Mn2Al5Ga (Pnnm)

Mn2Al5Ga was built from MnGa3 (P42/mnm; itself a constructed crystal) by replacing 83.3% of the Ga by Al in an ordered pattern.

The geometry is from PBEsol (VASP, 500 eV cutoff) under symmetry constraints. Single-point runs followed with r2SCAN (GPAW). Values from the machine-learned potential MACE-MPA-0 follow a separate relaxation.

Computing times, on virtual CPUs of a shared Intel Xeon server
Method | k-points | One run
PBEsol (VASP) | 5×5×5 | not given
r2SCAN (GPAW) | 5×5×5 | 6.7 min on 8 CPUs
MVS (VASP) | 5×5×5 | not given
MACE-MPA-0 | n/a | under 1 s on 1 CPU
PBEsol+DMFT (w2dynamics) | 6×6×6 | not given
One run is the wall time to compute the 16-atom cell from scratch, at fixed geometry with those k-points, plus any analysis of its bands, orbitals and charges, which differs between methods. DMFT's k-points and times are for primitive cells, which can have fewer atoms, and one run covers its bands and all the iterations of its loop.

The formation energy's elemental references include antiferromagnetic fcc Mn. Bulk Mn2Al5Ga was computed with parallel spins. At its relaxed geometry under PBEsol, the lower of two antiparallel starts ends about 30 meV per magnetic atom higher, and no other order was tried.

Band gap (eV): PBEsol gives 0.00, r2SCAN gives 0.13
Formation energy (eV/atom): PBEsol gives −0.211, MACE-MPA-0 gives −0.223
Spin moment per atom (μB): PBEsol gives 0.25, r2SCAN gives 0.25
Volume per atom (Å³): PBEsol gives 15.87, MACE-MPA-0 gives 16.11

It has no band gap in PBEsol, and the states at the Fermi level are mainly Mn d. Dynamical mean-field theory (PBEsol+DMFT in w2dynamics; U = 6 eV and J = 0.76 eV on Mn d) describes the paramagnet at 600 K. Such results depend on U and J. The paramagnet is a metal whose quasiparticles are damped, so its mass enhancement is rough. It has a mass enhancement of 1.8 and unscreened d moments of up to 0.8 μB.

At 0 K, MACE-MPA-0 finds no imaginary vibration at the zone centre. Its PBEsol energy of mixing from MnGa3 and MnAl3 in the P42/mnm structure is −12 meV/atom.

The crystal is orthorhombic (Pnnm). Its primitive cell in POSCAR format:
Mn2Al5Ga
1.0
6.125 0 0
0 6.1986 0
0 0 6.69
Mn Al Ga
4 10 2
Direct
0.1385 0.139 0
0.8615 0.861 0
0.3615 0.639 0.5
0.6385 0.361 0.5
0 0.5 0
0.5 0 0.5
0.3351 0.3343 0.2559
0.6649 0.6657 0.7441
0.1649 0.8343 0.7559
0.8351 0.1657 0.2441
0.6649 0.6657 0.2559
0.3351 0.3343 0.7441
0.8351 0.1657 0.7559
0.1649 0.8343 0.2441
0 0.5 0.5
0.5 0 0